Relaxed point defects in WSe4HfCl2 (C2)

Each is one defect in a periodic cell, named by the atoms that it adds and removes. Nearby atoms may have rearranged, and its site needn't be the most stable one. Unless it was free, the lattice is the bulk crystal's, which may come from another functional.

One W vacancy (Cl24Hf12Se48W11, charge +1, atomic moments summing to 0.7 μB), loosely relaxed in r2SCAN+rVV10:
95
Lattice="-9.8027 -5.8771 0.0111 -9.8027 5.8771 0.0111 2.5949 0 -19.7535" pbc="T T T"
W -8.93 -1.943 -19.729
W -2.279 -1.927 -19.74
W -10.483 0.958 -19.673
W -8.805 4.095 -19.681
Se -5.667 0.046 -18.26
Se -4.028 2.928 -18.169
Se -10.541 -2.915 -18.052
Se -3.898 -2.906 -18.07
Se -7.198 -2.848 -18.102
Se -12.164 0 -18.068
Se -2.308 0.03 -18.11
Se -15.372 0.1 -18.068
Se 0.945 0.154 -18.07
Se -10.426 2.96 -18.065
Se -7.237 3.113 -18.096
Se -8.877 -0.025 -18.033
Se -10.526 -0.597 -15.183
Se -4.049 -0.595 -15.231
Se -7.267 5.264 -15.152
Cl -5.216 -3.966 -14.558
Cl -1.946 1.919 -14.572
Cl -11.762 2.747 -14.556
Cl -8.484 -3.135 -14.538
Cl -8.478 1.925 -14.539
Cl -5.221 2.756 -14.545
Se -12.463 -0.61 -13.863
Se -5.941 -0.609 -13.863
Se 0.598 -0.606 -13.861
Hf -10.53 -2.329 -13.05
Hf -4 -2.328 -13.075
Hf -10.531 1.118 -13.055
Hf -4.002 1.118 -13.076
Hf -7.266 -4.767 -13.038
Hf -7.265 3.55 -13.032
Se -8.593 -0.605 -12.253
Se -2.059 -0.605 -12.318
Se -15.116 -0.605 -12.236
Cl -9.32 -3.959 -11.568
Cl -12.583 -3.138 -11.585
Cl -6.045 -3.121 -11.584
Cl -12.586 1.922 -11.585
Cl -6.046 1.908 -11.577
Cl -9.319 2.745 -11.567
Se -17.028 -0.604 -10.893
Se -10.511 -0.604 -10.922
Se -3.944 -0.604 -10.938
Se -13.063 -0.603 -8.795
Se -6.496 -0.604 -8.812
Se 0.022 -0.603 -8.84
Cl -7.687 -3.958 -8.165
Cl -10.961 1.909 -8.156
Cl -7.687 2.747 -8.167
Cl -10.962 -3.12 -8.15
Cl -4.424 -3.137 -8.149
Cl -4.421 1.923 -8.149
Se -8.415 -0.604 -7.481
Se -1.891 -0.604 -7.497
Se -14.948 -0.604 -7.415
Hf -9.741 -4.765 -6.696
Hf -13.007 -2.327 -6.659
Hf -6.477 -2.328 -6.683
Hf -13.005 1.119 -6.657
Hf -6.476 1.119 -6.679
Hf -9.742 3.552 -6.701
Se -17.605 -0.605 -5.872
Se -11.066 -0.608 -5.869
Se -4.544 -0.609 -5.871
Cl -11.791 -3.965 -5.176
Cl -8.522 -3.135 -5.195
Cl -15.06 1.921 -5.161
Cl -8.528 1.926 -5.194
Cl -5.245 2.748 -5.178
Cl -11.786 2.757 -5.188
Se -6.481 -0.596 -4.551
Se -9.74 5.265 -4.582
Se -12.958 -0.595 -4.502
Se -13.112 -2.906 -1.664
Se -6.469 -2.915 -1.682
Se -8.133 -0.025 -1.701
Se -4.845 0 -1.666
Se -1.637 0.1 -1.666
Se -17.954 0.155 -1.664
Se -6.583 2.96 -1.669
Se -9.812 -2.848 -1.632
Se -14.702 0.029 -1.624
Se -12.982 2.928 -1.565
Se -9.772 3.113 -1.639
Se -11.342 0.046 -1.473
W -6.527 0.958 -0.061
W -8.204 4.095 -0.053
W -9.802 -4.801 0.01
W -14.73 -1.927 0.006
W -8.08 -1.943 -0.005
W -16.33 1.059 0.02
W -3.275 1.059 -0.001

One W vacancy (Cl24Hf12Se48W11, charge -1, atomic moments summing to 0.9 μB), relaxed in r2SCAN+rVV10:
95
Lattice="-9.8027 -5.8771 0.0111 -9.8027 5.8771 0.0111 2.5949 0 -19.7535" pbc="T T T"
W -8.942 -2.601 -19.725
W -2.276 -2.608 -19.737
W -0.681 0.401 -19.744
W -8.802 3.421 -19.719
W -10.48 0.305 -19.625
Se -5.716 -0.633 -18.339
Se -4.023 2.244 -18.171
Se -3.9 -3.572 -18.071
Se -7.199 -3.499 -18.108
Se -12.188 -0.682 -18.082
Se -2.334 -0.632 -18.124
Se -15.367 -0.547 -18.07
Se 0.941 -0.534 -18.085
Se -10.423 2.309 -18.059
Se -7.196 2.461 -18.086
Se -10.539 -3.57 -18.042
Se -8.929 -0.673 -17.954
Se -10.618 -0.252 -15.265
Se -17.112 -0.212 -15.157
Se -4.118 -0.229 -15.243
Cl -5.292 -3.573 -14.565
Cl -8.553 -2.759 -14.58
Cl -8.556 2.316 -14.58
Cl -2.04 2.299 -14.601
Cl -11.825 3.147 -14.596
Cl -5.29 3.141 -14.573
Se -12.553 -0.197 -13.888
Se -6.028 -0.215 -13.892
Se 0.529 -0.215 -13.91
Hf -7.34 -4.377 -13.063
Hf -10.615 -1.926 -13.123
Hf -4.075 -1.927 -13.104
Hf -10.608 1.494 -13.122
Hf -4.081 1.496 -13.106
Hf -7.339 3.944 -13.074
Se -8.662 -0.22 -12.316
Se -2.121 -0.212 -12.321
Se -15.184 -0.218 -12.234
Cl -9.401 -3.555 -11.614
Cl -12.665 -2.744 -11.624
Cl -6.122 -2.733 -11.598
Cl -12.654 2.321 -11.621
Cl -6.127 2.299 -11.604
Cl -9.399 3.125 -11.615
Se -10.577 -0.215 -10.976
Se -4.026 -0.215 -10.964
Se -17.13 -0.22 -10.926
Se -12.98 -0.216 -8.771
Se -6.429 -0.216 -8.76
Se 0.124 -0.221 -8.809
Cl -7.605 -3.556 -8.122
Cl -10.885 -2.733 -8.137
Cl -4.342 -2.745 -8.111
Cl -10.879 2.298 -8.131
Cl -4.352 2.321 -8.114
Cl -7.607 3.124 -8.12
Se -1.821 -0.219 -7.501
Se -14.885 -0.213 -7.414
Se -8.343 -0.221 -7.42
Hf -9.667 -4.378 -6.671
Hf -9.666 3.943 -6.661
Hf -12.931 -1.928 -6.63
Hf -6.39 -1.927 -6.612
Hf -12.925 1.495 -6.629
Hf -6.398 1.493 -6.613
Se -17.535 -0.216 -5.824
Se -10.978 -0.216 -5.842
Se -4.452 -0.198 -5.848
Cl -11.715 -3.574 -5.169
Cl -8.453 -2.76 -5.155
Cl -8.45 2.315 -5.154
Cl -11.716 3.14 -5.161
Cl -14.966 2.298 -5.134
Cl -5.181 3.146 -5.139
Se 0.106 -0.212 -4.577
Se -6.388 -0.253 -4.47
Se -12.888 -0.23 -4.492
Se -8.081 -0.675 -1.781
Se -13.112 -3.573 -1.662
Se -6.472 -3.571 -1.691
Se -4.824 -0.682 -1.65
Se -1.644 -0.549 -1.66
Se -6.59 2.309 -1.671
Se -9.812 -3.5 -1.625
Se -14.677 -0.633 -1.608
Se -17.953 -0.537 -1.646
Se -12.988 2.245 -1.56
Se -9.816 2.452 -1.634
Se -11.297 -0.635 -1.396
W -6.532 0.305 -0.108
W -9.803 -5.461 0.011
W -14.735 -2.608 0.005
W -8.069 -2.6 -0.009
W -16.33 0.401 0.012
W -8.21 3.421 -0.008

One W vacancy (Cl24Hf12Se48W11, charge -3, atomic moments summing to 0.9 μB), relaxed in r2SCAN+rVV10:
95
Lattice="-9.8027 -5.8771 0.0111 -9.8027 5.8771 0.0111 2.5949 0 -19.7535" pbc="T T T"
W -13.603 0.011 -19.713
W 2.542 0.013 -19.743
W -12.063 2.891 -19.629
Se -5.54 -0.967 -18.298
Se -7.06 -3.941 -18.245
Se -8.701 -1.006 -18.165
Se -10.403 -3.914 -18.1
Se -12 -0.989 -18.055
Se -2.332 -0.961 -18.104
Se -15.335 -0.908 -18.094
Se -10.353 1.932 -18.073
Se -7.157 2.029 -18.099
Se -3.905 2.041 -18.088
Se -8.858 4.879 -18.084
Se -13.537 1.875 -17.905
Se -17.131 0 -15.082
Se -3.967 -0.026 -15.105
Se -10.548 -0.016 -14.98
Cl -5.246 -3.392 -14.471
Cl -5.243 3.361 -14.487
Cl -11.761 -3.315 -14.404
Cl -8.519 -2.568 -14.413
Cl -8.518 2.538 -14.422
Cl -11.753 3.282 -14.399
Se -6.044 -0.017 -13.829
Se 0.558 -0.016 -13.764
Se -12.495 -0.017 -13.673
Hf -7.291 -4.184 -12.954
Hf -4.047 -1.721 -13.018
Hf -4.048 1.683 -13.021
Hf -7.291 4.158 -12.964
Hf -10.53 -1.684 -12.819
Hf -10.53 1.651 -12.819
Se -15.12 -0.017 -12.184
Se -8.522 -0.014 -12.206
Se -2.096 -0.016 -12.19
Cl -12.631 -2.603 -11.466
Cl -6.085 -2.539 -11.512
Cl -6.087 2.508 -11.524
Cl -12.63 2.568 -11.462
Cl -9.332 3.378 -11.451
Cl -9.333 -3.409 -11.445
Se -4.039 -0.015 -10.884
Se -17.038 -0.019 -10.811
Se -10.666 -0.017 -10.616
Se -12.956 -0.019 -9.108
Se -6.561 -0.021 -8.87
Se 0.067 -0.019 -8.872
Cl -10.971 -2.596 -8.268
Cl -4.466 -2.5 -8.261
Cl -4.465 2.464 -8.265
Cl -10.974 2.56 -8.267
Cl -7.703 -3.359 -8.195
Cl -7.703 3.318 -8.201
Se -1.898 -0.018 -7.583
Se -15.072 -0.02 -7.498
Se -8.47 -0.02 -7.503
Hf -13.066 -1.687 -6.898
Hf -13.07 1.65 -6.897
Hf -9.753 -4.189 -6.728
Hf -6.501 -1.723 -6.723
Hf -6.499 1.682 -6.731
Hf -9.751 4.153 -6.732
Se -11.098 -0.017 -6.067
Se -4.545 -0.017 -5.965
Se -17.573 -0.022 -5.888
Cl -5.27 -3.359 -5.29
Cl -11.839 -3.315 -5.33
Cl -11.839 3.278 -5.326
Cl -5.27 3.317 -5.292
Cl -8.559 -2.533 -5.235
Cl -8.552 2.495 -5.24
Se -13.015 -0.019 -4.725
Se -0.048 -0.019 -4.668
Se -6.462 -0.023 -4.58
Se -8.117 -0.734 -1.796
Se -9.846 -3.915 -1.707
Se -11.353 -0.973 -1.675
Se -1.654 -0.957 -1.687
Se -3.287 1.938 -1.674
Se -9.771 2.088 -1.71
Se -6.491 2.088 -1.687
Se -14.626 -0.976 -1.647
Se -4.931 -1.039 -1.591
Se -17.925 -0.878 -1.605
Se -13.068 1.967 -1.624
Se -6.619 -3.904 -1.42
W -11.402 -2.96 -0.079
W -9.731 0.156 -0.066
W -14.659 -2.896 0.018
W -12.991 0.002 0.006
W -3.261 0.007 0
W -6.535 0.156 -0.045
W -11.394 2.983 -0.013
W -8.131 3.022 -0.009

One W vacancy (Cl24Hf12Se48W11, charge -5, atomic moments summing to 2.3 μB), loosely relaxed in r2SCAN+rVV10:
95
Lattice="-9.8027 -5.8771 0.0111 -9.8027 5.8771 0.0111 2.5949 0 -19.7535" pbc="T T T"
W -13.653 0.009 -19.693
W -12.079 2.856 -19.673
Se -5.547 -0.943 -18.29
Se -7.162 -3.941 -18.171
Se -8.718 -1.016 -18.168
Se -10.455 -3.93 -18.097
Se -12.016 -1 -18.068
Se -2.364 -0.988 -18.134
Se -15.362 -0.925 -18.084
Se -10.38 1.929 -18.074
Se -7.173 2.035 -18.094
Se -3.919 2.049 -18.093
Se -8.874 4.894 -18.086
Se -13.583 1.871 -17.943
Se -17.068 -0.007 -15.036
Se -10.539 -0.014 -14.975
Se -3.96 -0.02 -15.045
Cl -5.218 -3.358 -14.415
Cl -11.747 -3.313 -14.37
Cl -8.497 -2.572 -14.402
Cl -8.497 2.544 -14.407
Cl -11.74 3.287 -14.365
Cl -5.216 3.329 -14.427
Se -6.015 -0.013 -13.769
Se -12.504 -0.014 -13.662
Se 0.542 -0.012 -13.75
Hf -7.278 -4.2 -12.927
Hf -4.012 -1.693 -12.926
Hf -4.012 1.662 -12.927
Hf -7.28 4.177 -12.931
Hf -10.519 -1.673 -12.818
Hf -10.522 1.647 -12.818
Se -15.099 -0.014 -12.164
Se -8.508 -0.012 -12.211
Se -2.029 -0.013 -12.182
Cl -6.072 -2.555 -11.474
Cl -6.072 2.528 -11.482
Cl -9.322 -3.383 -11.433
Cl -12.606 -2.577 -11.431
Cl -12.606 2.549 -11.429
Cl -9.321 3.357 -11.439
Se -17.074 -0.015 -10.765
Se -4.078 -0.014 -10.764
Se -10.637 -0.013 -10.609
Se -12.934 -0.015 -9.098
Se -6.49 -0.017 -8.987
Se 0.079 -0.015 -8.937
Cl -10.964 -2.583 -8.275
Cl -4.454 -2.534 -8.296
Cl -4.452 2.502 -8.298
Cl -10.97 2.552 -8.272
Cl -7.703 -3.361 -8.244
Cl -7.705 3.327 -8.249
Se -1.917 -0.015 -7.584
Se -15.075 -0.017 -7.503
Se -8.481 -0.017 -7.517
Hf -13.056 -1.675 -6.891
Hf -13.062 1.645 -6.889
Hf -9.749 -4.203 -6.775
Hf -6.498 -1.697 -6.809
Hf -6.496 1.663 -6.816
Hf -9.748 4.173 -6.778
Se -11.071 -0.013 -6.041
Se -4.521 -0.014 -6.033
Se -17.552 -0.019 -5.936
Cl -11.833 -3.322 -5.346
Cl -5.274 -3.328 -5.329
Cl -8.549 -2.548 -5.29
Cl -8.544 2.514 -5.292
Cl -11.833 3.29 -5.34
Cl -5.275 3.295 -5.329
Se -13.043 -0.018 -4.729
Se -6.459 -0.017 -4.655
Se -0.025 -0.016 -4.7
Se -8.147 -0.738 -1.775
Se -9.849 -3.933 -1.676
Se -1.67 -0.967 -1.674
Se -3.301 1.932 -1.679
Se -9.792 2.094 -1.704
Se -6.513 2.091 -1.698
Se -14.654 -0.958 -1.641
Se -11.36 -1.002 -1.65
Se -4.954 -1.044 -1.596
Se -13.053 1.954 -1.633
Se -8.135 4.988 -1.62
Se -6.58 -3.895 -1.482
W -9.743 0.165 -0.062
W -11.427 -3 -0.046
W -14.676 -2.903 0.004
W -13.005 0.002 0.006
W -3.284 0.005 -0.003
W -0.044 0.011 0.002
W -6.559 0.169 -0.045
W -11.415 2.978 -0.002
W -8.147 3.022 -0.009

One W vacancy (Cl24Hf12Se48W11, charge -7, atomic moments summing to 0.9 μB), relaxed in r2SCAN+rVV10:
95
Lattice="-9.8027 -5.8771 0.0111 -9.8027 5.8771 0.0111 2.5949 0 -19.7535" pbc="T T T"
W -13.687 0.006 -19.698
W -12.074 2.83 -19.695
Se -7.152 -3.907 -18.191
Se -5.541 -0.894 -18.243
Se -10.468 -3.922 -18.095
Se -12.036 -0.986 -18.071
Se -8.738 -1 -18.132
Se -2.389 -0.995 -18.148
Se -15.382 -0.916 -18.081
Se -10.387 1.939 -18.065
Se -7.182 2.04 -18.098
Se -3.923 2.076 -18.075
Se -8.878 4.918 -18.08
Se -13.608 1.884 -17.967
Se -17.008 -0.012 -14.952
Se -10.475 -0.024 -14.951
Se -3.962 -0.026 -14.978
Cl -8.467 2.545 -14.35
Cl -5.198 3.289 -14.355
Cl -11.737 -3.333 -14.345
Cl -5.198 -3.331 -14.344
Cl -8.467 -2.587 -14.347
Cl -11.732 3.288 -14.344
Se -12.523 -0.021 -13.674
Se -5.987 -0.02 -13.678
Se 0.548 -0.019 -13.7
Hf -7.252 -4.231 -12.84
Hf -10.524 -1.685 -12.829
Hf -3.988 -1.684 -12.839
Hf -10.526 1.644 -12.831
Hf -3.987 1.639 -12.839
Hf -7.255 4.195 -12.844
Se -8.52 -0.02 -12.155
Se -1.98 -0.022 -12.179
Se -15.044 -0.021 -12.15
Cl -9.325 -3.362 -11.406
Cl -12.594 -2.559 -11.403
Cl -6.06 -2.557 -11.407
Cl -12.595 2.516 -11.401
Cl -6.058 2.52 -11.414
Cl -9.326 3.322 -11.409
Se -17.152 -0.022 -10.653
Se -10.622 -0.021 -10.643
Se -4.095 -0.021 -10.647
Se -12.938 -0.019 -9.073
Se -6.414 -0.02 -9.082
Se 0.121 -0.02 -9.079
Cl -7.7 -3.36 -8.315
Cl -10.967 -2.558 -8.316
Cl -4.437 -2.555 -8.322
Cl -10.97 2.52 -8.313
Cl -4.438 2.518 -8.323
Cl -7.702 3.319 -8.316
Se -15.052 -0.02 -7.564
Se -1.962 -0.018 -7.585
Se -8.52 -0.02 -7.549
Hf -9.765 -4.228 -6.883
Hf -13.041 -1.683 -6.889
Hf -6.513 -1.68 -6.882
Hf -13.045 1.646 -6.889
Hf -6.512 1.639 -6.887
Hf -9.765 4.193 -6.884
Se -4.517 -0.017 -6.06
Se -17.57 -0.023 -6.034
Se -11.042 -0.017 -6.038
Cl -11.832 -3.332 -5.382
Cl -5.29 -3.329 -5.383
Cl -8.559 -2.587 -5.369
Cl -8.558 2.547 -5.369
Cl -11.831 3.294 -5.373
Cl -5.295 3.29 -5.38
Se -13.092 -0.021 -4.765
Se -0.009 -0.013 -4.775
Se -6.528 -0.021 -4.733
Se -9.84 -3.943 -1.677
Se -1.684 -0.964 -1.677
Se -8.161 -0.749 -1.734
Se -3.29 1.946 -1.672
Se -9.8 2.085 -1.677
Se -6.519 2.102 -1.703
Se -11.375 -0.995 -1.65
Se -4.985 -1.036 -1.588
Se -14.663 -0.948 -1.634
Se -13.034 1.953 -1.638
Se -8.15 4.983 -1.637
Se -6.557 -3.891 -1.504
W -11.426 -2.969 -0.02
W -14.686 -2.897 0.005
W -13.001 0.008 0.014
W -3.298 0.008 -0.004
W -0.048 0.023 -0.018
W -9.782 0.143 -0.043
W -6.589 0.205 -0.029
W -11.423 2.999 0.008
W -8.146 3.038 -0.005

One Cl vacancy (Cl23Hf12Se48W12, charge +1), relaxed in r2SCAN+rVV10:
95
Lattice="-9.8027 -5.8771 0.0111 -9.8027 5.8771 0.0111 2.5949 0 -19.7535" pbc="T T T"
W -7.212 -5.803 -19.738
W -8.848 -2.869 -19.735
W -5.575 -2.869 -19.74
W -2.315 -2.869 -19.738
W -13.747 0.081 -19.728
W -10.479 0.074 -19.735
W -7.212 0.08 -19.739
W -3.945 0.075 -19.744
W -0.676 0.081 -19.746
W -5.582 3.009 -19.741
Se -10.477 -3.856 -18.076
Se -7.209 -3.854 -18.086
Se -15.375 -0.918 -18.079
Se -12.117 -0.925 -18.087
Se -8.839 -0.917 -18.087
Se -5.583 -0.922 -18.094
Se -2.305 -0.913 -18.094
Se -13.746 2.022 -18.064
Se -10.474 2.023 -18.084
Se -7.208 2.021 -18.081
Se -3.94 2.028 -18.097
Se -8.851 4.953 -18.091
Se -10.486 -0.053 -15.162
Se -3.93 0.02 -15.201
Se -17.011 -0.101 -15.144
Cl -11.611 3.334 -14.607
Cl -11.695 -3.382 -14.509
Cl -8.452 -2.599 -14.515
Cl -8.379 2.443 -14.525
Cl -5.13 3.333 -14.481
Cl -5.267 -3.32 -14.142
Se 0.591 -0.145 -13.936
Se -12.428 -0.011 -13.858
Se -5.798 -0.055 -13.773
Hf -3.683 -1.65 -13.16
Hf -10.448 1.653 -13.051
Hf -7.405 -4.349 -13.044
Hf -10.493 -1.737 -13.046
Hf -3.911 1.715 -13.005
Hf -7.21 4.061 -13.012
Se -8.509 -0.06 -12.242
Se -1.901 0.067 -12.173
Se -15.161 0.027 -12.13
Cl -12.518 2.519 -11.611
Cl -9.261 3.271 -11.561
Cl -9.198 -3.351 -11.531
Cl -12.529 -2.526 -11.53
Cl -5.968 2.499 -11.517
Se -17.131 -0.079 -10.868
Se -3.891 -0.127 -10.926
Se -10.431 -0.043 -10.909
Se -13.091 -0.036 -8.852
Se -6.551 -0.046 -8.863
Se -0.03 -0.039 -8.854
Cl -7.742 -3.392 -8.194
Cl -11.008 -2.565 -8.196
Cl -4.485 -2.571 -8.217
Cl -11.014 2.494 -8.199
Cl -4.472 2.484 -8.204
Cl -7.744 3.312 -8.198
Se -15.01 -0.041 -7.518
Se -8.472 -0.041 -7.53
Se -1.946 -0.039 -7.517
Hf -9.798 -4.195 -6.707
Hf -13.061 -1.757 -6.712
Hf -6.526 -1.757 -6.716
Hf -13.062 1.681 -6.714
Hf -6.523 1.68 -6.721
Hf -9.796 4.117 -6.708
Se -17.661 -0.037 -5.9
Se -11.123 -0.035 -5.917
Se -4.587 -0.038 -5.919
Cl -11.844 -3.386 -5.223
Cl -5.308 -3.391 -5.238
Cl -8.581 -2.561 -5.225
Cl -8.576 2.482 -5.232
Cl -11.849 3.31 -5.222
Cl -5.314 3.313 -5.233
Se -13.053 -0.041 -4.601
Se -6.52 -0.041 -4.607
Se 0.013 -0.044 -4.607
Se -3.273 2.021 -1.655
Se -9.81 -3.853 -1.637
Se -6.542 -3.856 -1.647
Se -14.715 -0.915 -1.632
Se -11.436 -0.924 -1.631
Se -8.179 -0.918 -1.638
Se -4.901 -0.924 -1.637
Se -1.644 -0.918 -1.646
Se -13.08 2.024 -1.633
Se -9.81 2.021 -1.648
Se -6.543 2.024 -1.644
Se -8.167 4.956 -1.634
W -14.704 -2.868 0.015
W -11.437 3.008 0.014

One Cl vacancy (Cl23Hf12Se48W12, charge -1), loosely relaxed in r2SCAN+rVV10:
95
Lattice="-9.8027 -5.8771 0.0111 -9.8027 5.8771 0.0111 2.5949 0 -19.7535" pbc="T T T"
W -7.191 -5.817 -19.737
W -12.091 -2.882 -19.727
W -8.827 -2.883 -19.733
W -5.555 -2.877 -19.74
W -13.725 0.063 -19.727
W -10.457 0.058 -19.732
W -7.187 0.062 -19.734
W -3.923 0.058 -19.739
W -8.824 2.992 -19.737
W -5.558 2.995 -19.73
Se -10.456 -3.873 -18.071
Se -7.187 -3.866 -18.083
Se -15.356 -0.929 -18.071
Se -12.093 -0.934 -18.075
Se -8.816 -0.935 -18.082
Se -5.555 -0.933 -18.08
Se -2.282 -0.937 -18.097
Se -13.723 2.01 -18.072
Se -10.458 2.008 -18.08
Se -7.19 2.006 -18.073
Se -3.92 2.003 -18.077
Se -8.832 4.939 -18.091
Se -17.121 -0.039 -15.065
Se -3.743 -0.185 -15.006
Se -10.36 -0.073 -15.008
Cl -5.252 3.321 -14.524
Cl -5.216 -3.39 -14.424
Cl -11.748 -3.299 -14.434
Cl -8.482 -2.621 -14.421
Cl -8.607 2.575 -14.44
Se -12.352 0.069 -13.81
Se -6.244 -0.007 -13.75
Se 0.562 -0.034 -13.748
Hf -4.07 1.652 -13.051
Hf -7.264 4.138 -12.962
Hf -7.268 -4.218 -12.947
Hf -10.483 -1.761 -12.86
Hf -4.265 -1.601 -12.913
Hf -10.296 1.478 -12.763
Se -8.281 -0.096 -12.159
Se -15.087 -0.037 -12.199
Se -2.151 -0.039 -12.164
Cl -12.5 2.599 -11.821
Cl -12.628 -2.594 -11.539
Cl -6.055 2.526 -11.519
Cl -9.329 -3.451 -11.448
Cl -6.101 -2.613 -11.411
Cl -9.284 3.341 -11.448
Se -16.976 -0.051 -10.821
Se -4.059 0.03 -10.793
Se -10.653 -0.097 -10.706
Se -13.048 -0.018 -9.059
Se -6.523 -0.019 -8.907
Se 0.021 -0.025 -8.887
Cl -10.978 -2.585 -8.269
Cl -4.449 -2.531 -8.282
Cl -10.977 2.537 -8.284
Cl -4.457 2.491 -8.271
Cl -7.709 -3.386 -8.228
Cl -7.708 3.335 -8.23
Se -8.457 -0.024 -7.565
Se -1.911 -0.026 -7.577
Se -14.986 -0.02 -7.543
Hf -13.036 -1.715 -6.856
Hf -13.034 1.672 -6.861
Hf -9.767 -4.185 -6.755
Hf -6.494 -1.734 -6.787
Hf -6.495 1.688 -6.784
Hf -9.765 4.134 -6.758
Se -11.081 -0.022 -6.058
Se -4.543 -0.023 -5.977
Se -17.617 -0.024 -5.907
Cl -5.265 -3.365 -5.316
Cl -11.819 -3.346 -5.309
Cl -8.55 -2.542 -5.272
Cl -8.546 2.491 -5.275
Cl -11.817 3.296 -5.311
Cl -5.268 3.318 -5.307
Se -12.998 -0.022 -4.71
Se -6.474 -0.028 -4.663
Se 0.005 -0.03 -4.662
Se -3.256 2.01 -1.65
Se -9.789 -3.867 -1.636
Se -6.523 -3.872 -1.648
Se -14.691 -0.933 -1.629
Se -11.414 -0.937 -1.63
Se -8.156 -0.93 -1.638
Se -4.882 -0.937 -1.643
Se -1.622 -0.934 -1.646
Se -13.055 2.004 -1.638
Se -9.786 2.006 -1.639
Se -6.522 2.011 -1.635
Se -8.148 4.939 -1.632
W -4.885 -2.884 0.006
W -3.252 0.064 0.005

One Cl vacancy (Cl23Hf12Se48W12, charge -3), loosely relaxed in r2SCAN+rVV10:
95
Lattice="-9.8027 -5.8771 0.0111 -9.8027 5.8771 0.0111 2.5949 0 -19.7535" pbc="T T T"
W -8.835 -2.91 -19.736
W -2.299 -2.915 -19.744
W -7.201 0.033 -19.74
W -0.66 0.029 -19.744
W -8.836 2.969 -19.736
Se -10.467 -3.899 -18.077
Se -7.198 -3.901 -18.086
Se -15.362 -0.969 -18.088
Se -12.107 -0.968 -18.09
Se -8.831 -0.96 -18.084
Se -5.565 -0.963 -18.089
Se -2.292 -0.965 -18.095
Se -13.736 1.972 -18.074
Se -10.464 1.977 -18.08
Se -7.192 1.98 -18.086
Se -3.93 1.984 -18.098
Se -8.831 4.913 -18.077
Se -16.804 -0.029 -15.125
Se -3.778 0.078 -15.106
Se -10.601 0.005 -15.012
Cl -8.483 -2.505 -14.508
Cl -8.438 2.51 -14.508
Cl -11.65 3.258 -14.469
Cl -11.695 -3.232 -14.394
Cl -5.097 3.35 -14.436
Cl -5.245 -3.185 -14.05
Se -5.829 0.044 -13.892
Se 0.3 -0.02 -13.842
Se -12.468 0.017 -13.611
Hf -7.447 -4.341 -13.155
Hf -7.273 4.169 -13.075
Hf -3.661 -1.51 -12.971
Hf -3.886 1.712 -12.907
Hf -10.468 -1.646 -12.832
Hf -10.463 1.662 -12.833
Se -8.473 0.016 -12.279
Se -1.64 0.071 -12.226
Se -15.184 0.103 -12.098
Cl -9.111 -3.265 -11.468
Cl -12.531 2.594 -11.453
Cl -6.006 2.618 -11.541
Cl -9.25 3.351 -11.5
Cl -12.5 -2.571 -11.387
Se -4.217 -0.113 -10.887
Se -17.167 -0.027 -10.912
Se -10.547 -0.001 -10.593
Se -12.882 -0.028 -9.105
Se -6.64 -0.058 -9.01
Se 0.021 -0.043 -8.831
Cl -4.513 -2.549 -8.321
Cl -4.493 2.448 -8.31
Cl -7.751 -3.411 -8.206
Cl -10.983 -2.621 -8.223
Cl -10.99 2.548 -8.222
Cl -7.752 3.313 -8.221
Se -1.92 -0.042 -7.557
Se -15.156 -0.047 -7.504
Se -8.485 -0.043 -7.503
Hf -13.12 -1.697 -6.909
Hf -13.121 1.616 -6.907
Hf -6.533 -1.744 -6.82
Hf -6.527 1.656 -6.829
Hf -9.77 -4.226 -6.689
Hf -9.767 4.14 -6.688
Se -4.569 -0.048 -6.064
Se -11.157 -0.04 -6.005
Se -17.518 -0.045 -5.865
Cl -11.879 -3.332 -5.308
Cl -5.306 -3.346 -5.325
Cl -11.883 3.249 -5.301
Cl -5.31 3.253 -5.324
Cl -8.575 -2.541 -5.23
Cl -8.57 2.451 -5.239
Se -13.104 -0.047 -4.712
Se -6.448 -0.041 -4.672
Se -0.099 -0.041 -4.637
Se -6.531 -3.899 -1.651
Se -6.528 1.977 -1.653
Se -3.259 1.973 -1.653
Se -8.162 4.915 -1.653
Se -9.799 -3.898 -1.64
Se -14.7 -0.961 -1.64
Se -11.427 -0.966 -1.637
Se -8.166 -0.961 -1.641
Se -4.885 -0.97 -1.64
Se -1.633 -0.965 -1.647
Se -13.065 1.979 -1.638
Se -9.804 1.976 -1.647
W -9.795 -5.851 0.012
W -14.695 -2.912 0.011
W -8.161 -2.911 0.011
W -16.333 0.029 0.013
W -13.063 0.03 0.015
W -6.524 0.031 0.007
W -8.16 2.968 -0.001
